Relaxed structures: I4/mmm MoSi2(101) on F-43m InAs(110)

4 cells of MoSi2(101) on 2 of InAs(110), with [010] along [001]; the film is strained by +1.9% and −4.8% in the plane and +1.1% along its normal. The learned potential PET-MAD placed the film on the substrate, for up to three pairs of terminations. DFT then relaxed up to 6 Å on each side of the interface, with the rest of the substrate held and the rest of the film rigid, and the same atoms of each slab alone.

The interface (22 As, 22 In, 16 Mo and 32 Si atoms), relaxed in r2SCAN+rVV10:
92
Lattice="0 6.0877 0 -8.6093 0 0 0 0 48" pbc="T T F"
As -6.452 1.722 6.856
As -2.147 1.722 6.856
In -8.607 0.433 7.589
In -4.302 0.433 7.589
In -6.447 3.034 9.168
In -2.143 3.034 9.168
As -8.6 4.554 9.29
As -4.296 4.554 9.29
In -8.606 0.021 11.442
In -4.301 0.021 11.442
As -6.453 1.553 11.383
As -2.148 1.553 11.383
In -6.457 3.044 13.559
In -2.152 3.044 13.559
As -4.305 4.566 13.559
As 0 4.566 13.559
In -4.305 0 15.712
In 0 0 15.712
As -6.457 1.522 15.712
As -2.152 1.522 15.712
In -6.457 3.044 17.864
In -2.152 3.044 17.864
As -4.305 4.566 17.864
As 0 4.566 17.864
In -4.305 0 20.016
In 0 0 20.016
As -6.457 1.522 20.016
As -2.152 1.522 20.016
In -6.457 3.044 22.169
In -2.152 3.044 22.169
As -4.305 4.566 22.169
As 0 4.566 22.169
In -4.359 0.056 24.276
As -6.5 1.544 24.316
As -2.164 1.495 24.321
In -8.605 6.072 24.325
In -2.23 3.151 26.35
As -0.007 4.535 26.444
As -4.372 4.618 26.427
In -6.443 3.013 26.508
As -6.411 1.24 28.523
In -0.199 5.994 28.623
As -1.73 2.17 28.763
In -4.479 5.335 28.935
Si -2.665 0.811 30.404
Si -6.97 2.548 30.393
Si -2.598 4.009 30.381
Si -6.987 5.284 30.497
Mo -5.167 0.909 31.287
Mo -0.836 2.445 31.342
Mo -5.136 3.948 31.41
Mo -0.826 5.475 31.404
Si -7.61 0.925 32.24
Si -3.314 2.419 32.229
Si -7.631 3.931 32.381
Si -3.314 5.455 32.35
Si -1.456 0.927 33.297
Si -5.752 2.408 33.3
Si -1.463 3.934 33.307
Si -5.757 5.486 33.278
Mo -3.918 0.906 34.299
Mo -8.217 2.42 34.315
Mo -3.916 3.939 34.312
Mo -8.224 5.481 34.308
Si -6.375 0.902 35.309
Si -2.075 2.428 35.31
Si -6.373 3.951 35.308
Si -2.073 5.472 35.308
Si -0.206 0.905 36.302
Si -4.511 2.427 36.302
Si -0.206 3.949 36.302
Si -4.511 5.471 36.302
Mo -2.675 0.905 37.281
Mo -6.979 2.427 37.281
Mo -2.675 3.949 37.281
Mo -6.979 5.471 37.281
Si -5.149 0.907 38.298
Si -0.844 2.428 38.298
Si -5.149 3.95 38.298
Si -0.844 5.472 38.298
Si -7.607 0.904 39.306
Si -3.302 2.426 39.306
Si -7.607 3.948 39.306
Si -3.302 5.47 39.306
Mo -1.479 0.904 40.195
Mo -5.784 2.426 40.195
Mo -1.479 3.948 40.195
Mo -5.784 5.47 40.195
Si -3.939 0.905 41.17
Si -8.244 2.427 41.17
Si -3.939 3.949 41.17
Si -8.244 5.471 41.17

The strained slab of I4/mmm MoSi2(101) alone (16 Mo and 32 Si atoms), relaxed in r2SCAN+rVV10:
48
Lattice="0 6.0877 0 -8.6093 0 0 0 0 24" pbc="T T F"
Si -2.64 0.917 6.591
Si -6.945 2.438 6.591
Si -2.64 3.96 6.591
Si -6.945 5.482 6.591
Mo -5.141 0.916 7.566
Mo -0.836 2.438 7.566
Mo -5.141 3.96 7.566
Mo -0.836 5.482 7.566
Si -7.628 0.917 8.454
Si -3.323 2.438 8.454
Si -7.628 3.96 8.454
Si -3.323 5.482 8.454
Si -1.454 0.917 9.484
Si -5.758 2.438 9.484
Si -1.454 3.961 9.484
Si -5.758 5.482 9.484
Mo -3.907 0.917 10.511
Mo -8.212 2.439 10.511
Mo -3.907 3.961 10.511
Mo -8.212 5.483 10.511
Si -6.365 0.917 11.493
Si -2.061 2.439 11.493
Si -6.365 3.961 11.493
Si -2.061 5.482 11.493
Si -0.197 0.917 12.499
Si -4.501 2.438 12.499
Si -0.197 3.96 12.499
Si -4.501 5.482 12.499
Mo -2.665 0.917 13.478
Mo -6.97 2.439 13.478
Mo -2.665 3.961 13.478
Mo -6.97 5.482 13.478
Si -5.139 0.918 14.495
Si -0.835 2.44 14.495
Si -5.139 3.962 14.495
Si -0.835 5.484 14.495
Si -7.597 0.916 15.504
Si -3.293 2.438 15.504
Si -7.597 3.96 15.504
Si -3.293 5.482 15.504
Mo -1.47 0.916 16.392
Mo -5.774 2.438 16.392
Mo -1.47 3.96 16.392
Mo -5.774 5.482 16.392
Si -3.93 0.916 17.367
Si -8.234 2.438 17.367
Si -3.93 3.96 17.367
Si -8.234 5.482 17.367
